Relaxed surfaces of FeMoO4 (C2/m)

Miller indices refer to the conventional cell with roughly a = 10.2 Å, b = 9.3 Å, c = 7.1 Å, beta = 107.7°. A slab's termination, or an adsorbate's site, needn't be the most stable one. Unless it was free, the lattice is the bulk crystal's, which may come from another functional.

A (110) slab with O2H added as an adsorbate (Fe16HMo16O66, net moment 0.7 μB), relaxed in r2SCAN+U with the first 28 atoms held:
99
Lattice="8.8637 0 0 0.2053 10.9555 0 0 0 26.711" pbc="T T F"
O 2.652 2.072 6.386
O 7.183 7.551 6.386
O 8.622 1.984 6.46
O 4.267 4.759 6.513
O 4.291 7.462 6.459
O 8.802 10.237 6.514
O 1.428 4.675 6.595
O 5.963 10.154 6.596
Fe 1.388 0.553 6.773
O 5.464 2.136 6.78
O 7.424 4.627 6.76
Fe 5.921 6.031 6.775
O 1.131 7.614 6.778
O 3.095 10.104 6.759
Fe 6.996 0.755 6.88
Fe 2.666 6.232 6.877
Mo 3.991 3.03 7.081
Mo 8.874 3.702 7.113
Mo 8.524 8.509 7.08
Mo 4.546 9.179 7.112
O 1.438 0.47 8.739
O 5.97 5.945 8.742
O 6.969 1.096 8.845
O 3.685 3.14 8.808
O 0.188 3.458 8.829
O 2.637 6.574 8.841
O 8.219 8.616 8.808
O 4.724 8.935 8.828
Mo 1.751 0.267 10.45
Mo 6.562 1.018 10.541
Mo 6.279 5.755 10.454
Mo 2.229 6.499 10.539
O 7.756 4.867 10.731
O 3.447 10.354 10.721
O 5.044 1.841 10.762
Fe 3.575 3.281 10.801
Fe 0.355 3.488 10.833
O 1.981 4.695 10.752
O 0.705 7.313 10.766
Fe 8.131 8.769 10.823
Fe 4.895 8.965 10.832
O 6.528 10.169 10.765
O 4.922 4.816 11.125
O 0.619 10.27 11.12
O 1.918 1.956 11.179
O 6.474 7.448 11.17
O 7.879 2.017 11.342
O 3.529 7.519 11.344
O 3.47 3.462 12.867
O 8.002 8.98 12.936
O 0.553 3.527 13.047
O 5.081 9.007 13.036
O 6.393 0.691 13.094
O 2.09 6.152 13.086
O 3.545 0.595 13.424
Fe 2.113 2.003 13.37
Fe 7.758 2.209 13.424
O 6.303 3.651 13.441
O 8.123 6.103 13.444
O 5.036 6.27 13.422
Fe 6.656 7.479 13.376
Fe 3.429 7.684 13.434
O 0.479 0.777 13.488
Mo 4.783 4.475 13.664
O 1.911 9.104 13.671
Mo 0.731 5.219 13.768
Mo 0.403 9.962 13.833
Mo 5.239 10.699 13.756
O 2.381 2.072 15.338
O 7.689 2.381 15.402
O 4.376 4.414 15.36
O 6.818 7.455 15.366
O 3.487 7.729 15.41
O 1.001 5.039 15.487
O 8.768 9.976 15.503
O 5.487 10.512 15.476
Mo 2.498 1.815 17.062
Mo 7.366 2.465 17.13
Mo 6.959 7.248 17.093
Mo 3.038 7.91 17.103
O 1.551 8.801 17.201
Fe 4.329 4.726 17.329
O 5.881 3.343 17.408
Fe 5.601 10.407 17.445
O 1.042 0.896 17.507
O 3.921 0.871 17.48
Fe 1.068 4.974 17.464
O 8.415 6.348 17.486
O 5.518 6.294 17.602
Fe 8.897 10.217 17.593
O 7.083 0.728 17.671
O 2.721 3.526 17.737
O 2.697 6.21 17.726
O 7.117 8.956 17.706
O 8.676 3.449 17.841
O 4.289 8.922 17.868
O 0.285 10.012 19.426
O 0.177 8.674 19.903
H 0.489 8.795 20.81

A (110) slab with O2H added as an adsorbate (Fe16HMo16O66, net moment 0.8 μB), relaxed in r2SCAN+U with the first 28 atoms held:
99
Lattice="8.8637 0 0 0.2053 10.9555 0 0 0 26.711" pbc="T T F"
O 2.652 2.072 6.386
O 7.183 7.551 6.386
O 8.622 1.984 6.46
O 4.267 4.759 6.513
O 4.291 7.462 6.459
O 8.802 10.237 6.514
O 1.428 4.675 6.595
O 5.963 10.154 6.596
Fe 1.388 0.553 6.773
O 5.464 2.136 6.78
O 7.424 4.627 6.76
Fe 5.921 6.031 6.775
O 1.131 7.614 6.778
O 3.095 10.104 6.759
Fe 6.996 0.755 6.88
Fe 2.666 6.232 6.877
Mo 3.991 3.03 7.081
Mo 8.874 3.702 7.113
Mo 8.524 8.509 7.08
Mo 4.546 9.179 7.112
O 1.438 0.47 8.739
O 5.97 5.945 8.742
O 6.969 1.096 8.845
O 3.685 3.14 8.808
O 0.188 3.458 8.829
O 2.637 6.574 8.841
O 8.219 8.616 8.808
O 4.724 8.935 8.828
Mo 1.75 0.267 10.45
Mo 6.562 1.017 10.541
Mo 6.28 5.755 10.454
Mo 2.227 6.498 10.539
O 7.757 4.866 10.732
O 3.446 10.353 10.721
O 5.045 1.841 10.764
Fe 3.576 3.281 10.801
Fe 0.355 3.487 10.833
O 1.98 4.694 10.752
O 0.704 7.313 10.766
Fe 8.13 8.768 10.823
Fe 4.893 8.964 10.83
O 6.527 10.169 10.763
O 4.922 4.817 11.127
O 0.618 10.27 11.122
O 1.919 1.955 11.179
O 6.473 7.447 11.17
O 7.88 2.015 11.343
O 3.528 7.516 11.345
O 3.471 3.464 12.866
O 8.002 8.978 12.935
O 5.08 9.004 13.033
O 6.394 0.687 13.094
O 0.553 3.526 13.051
O 2.087 6.15 13.086
O 3.548 0.593 13.424
Fe 2.116 2.002 13.37
Fe 7.757 2.206 13.424
O 6.304 3.65 13.443
O 8.12 6.099 13.448
O 5.039 6.27 13.429
Fe 6.658 7.479 13.381
Fe 3.427 7.682 13.431
O 0.481 0.779 13.488
Mo 4.784 4.474 13.666
O 1.914 9.105 13.66
Mo 0.729 5.218 13.771
Mo 0.406 9.961 13.827
Mo 5.24 10.694 13.754
O 2.388 2.078 15.334
O 7.681 2.371 15.404
O 4.376 4.411 15.36
O 6.833 7.468 15.375
O 3.473 7.722 15.41
O 0.997 5.042 15.492
O 8.778 9.971 15.498
O 5.492 10.498 15.473
Mo 2.494 1.806 17.058
Mo 7.36 2.451 17.132
Mo 6.964 7.247 17.1
Mo 3.041 7.904 17.105
O 1.552 8.793 17.218
Fe 4.327 4.716 17.331
O 5.877 3.332 17.41
Fe 5.598 10.407 17.443
O 1.037 0.88 17.474
O 3.919 0.865 17.469
Fe 1.068 4.955 17.467
O 8.415 6.344 17.503
O 5.525 6.287 17.599
Fe 8.894 10.193 17.597
O 7.066 0.713 17.67
O 2.713 3.519 17.738
O 2.706 6.203 17.728
O 7.134 8.954 17.736
O 8.669 3.434 17.844
O 4.309 8.908 17.853
O 0.231 9.959 19.437
O 1.56 10.18 19.9
H 1.503 9.782 20.778
